Relaxed surfaces of TiN (Fm-3m)

Miller indices refer to the conventional cell with roughly a = 4.2 Å. A slab's termination, or an adsorbate's site, needn't be the most stable one. Unless it was free, the lattice is the bulk crystal's, which may come from another functional.

A (100) slab with O added as an adsorbate (16 N, 1 O and 16 Ti atoms), relaxed in r2SCAN with the first 16 atoms held:
33
Lattice="5.9855 0 0 0 5.9855 0 0 0 21.0486" pbc="T T F"
N 1.496 1.496 6.064
N 4.489 1.496 6.064
N 1.496 4.489 6.064
N 4.489 4.489 6.064
Ti 0 0 6.223
Ti 2.993 0 6.223
Ti 0 2.993 6.223
Ti 2.993 2.993 6.223
N 0 0 8.186
N 2.993 0 8.186
N 0 2.993 8.186
N 2.993 2.993 8.186
Ti 1.496 1.496 8.258
Ti 4.489 1.496 8.258
Ti 1.496 4.489 8.258
Ti 4.489 4.489 8.258
Ti 0.037 0.037 10.299
Ti 2.956 0.037 10.299
N 1.496 1.496 10.349
Ti 0.037 2.956 10.299
Ti 2.956 2.956 10.299
N 4.489 1.496 10.369
N 1.496 4.489 10.369
N 4.489 4.489 10.387
Ti 4.489 1.496 12.334
Ti 1.496 4.489 12.334
Ti 4.489 4.489 12.322
N 3.013 3.013 12.441
N 5.965 3.013 12.441
N 3.013 5.965 12.441
N 5.965 5.965 12.441
Ti 1.497 1.497 12.938
O 1.498 1.498 14.563

A (100) slab (16 N and 16 Ti atoms), relaxed in r2SCAN with the first 16 atoms held:
32
Lattice="5.9855 0 0 0 5.9855 0 0 0 21.0486" pbc="T T F"
N 1.496 1.496 6.064
N 4.489 1.496 6.064
N 1.496 4.489 6.064
N 4.489 4.489 6.064
Ti 0 0 6.223
Ti 2.993 0 6.223
Ti 0 2.993 6.223
Ti 2.993 2.993 6.223
N 0 0 8.186
N 2.993 0 8.186
N 0 2.993 8.186
N 2.993 2.993 8.186
Ti 1.496 1.496 8.258
Ti 4.489 1.496 8.258
Ti 1.496 4.489 8.258
Ti 4.489 4.489 8.258
Ti 0 0 10.297
Ti 2.993 0 10.297
Ti 0 2.993 10.297
Ti 2.993 2.993 10.297
N 1.496 1.496 10.363
N 4.489 1.496 10.362
N 1.496 4.489 10.362
N 4.489 4.489 10.361
Ti 1.497 1.497 12.328
Ti 4.489 1.496 12.328
Ti 1.496 4.489 12.328
Ti 4.489 4.489 12.327
N 0 0 12.486
N 2.993 0 12.486
N 0 2.993 12.486
N 2.992 2.992 12.486

A (100) slab with O added as an adsorbate (16 N, 1 O and 16 Ti atoms), relaxed in HSE06+D4 with the first 16 atoms held:
33
Lattice="5.9855 0 0 0 5.9855 0 0 0 21.0486" pbc="T T F"
N 1.496 1.496 6.064
N 4.489 1.496 6.064
N 1.496 4.489 6.064
N 4.489 4.489 6.064
Ti 0 0 6.223
Ti 2.993 0 6.223
Ti 0 2.993 6.223
Ti 2.993 2.993 6.223
N 0 0 8.186
N 2.993 0 8.186
N 0 2.993 8.186
N 2.993 2.993 8.186
Ti 1.496 1.496 8.258
Ti 4.489 1.496 8.258
Ti 1.496 4.489 8.258
Ti 4.489 4.489 8.258
Ti 0.055 0.055 10.249
Ti 2.937 0.055 10.248
Ti 0.055 2.937 10.248
Ti 2.936 2.936 10.246
N 1.496 1.496 10.338
N 4.489 1.496 10.326
N 1.496 4.489 10.326
N 4.489 4.489 10.354
Ti 4.489 4.489 12.244
Ti 4.488 1.499 12.258
Ti 1.499 4.488 12.258
N 3.017 3.017 12.374
N 5.961 3.018 12.373
N 3.018 5.961 12.373
N 5.961 5.961 12.373
Ti 1.496 1.496 12.853
O 1.495 1.495 14.461
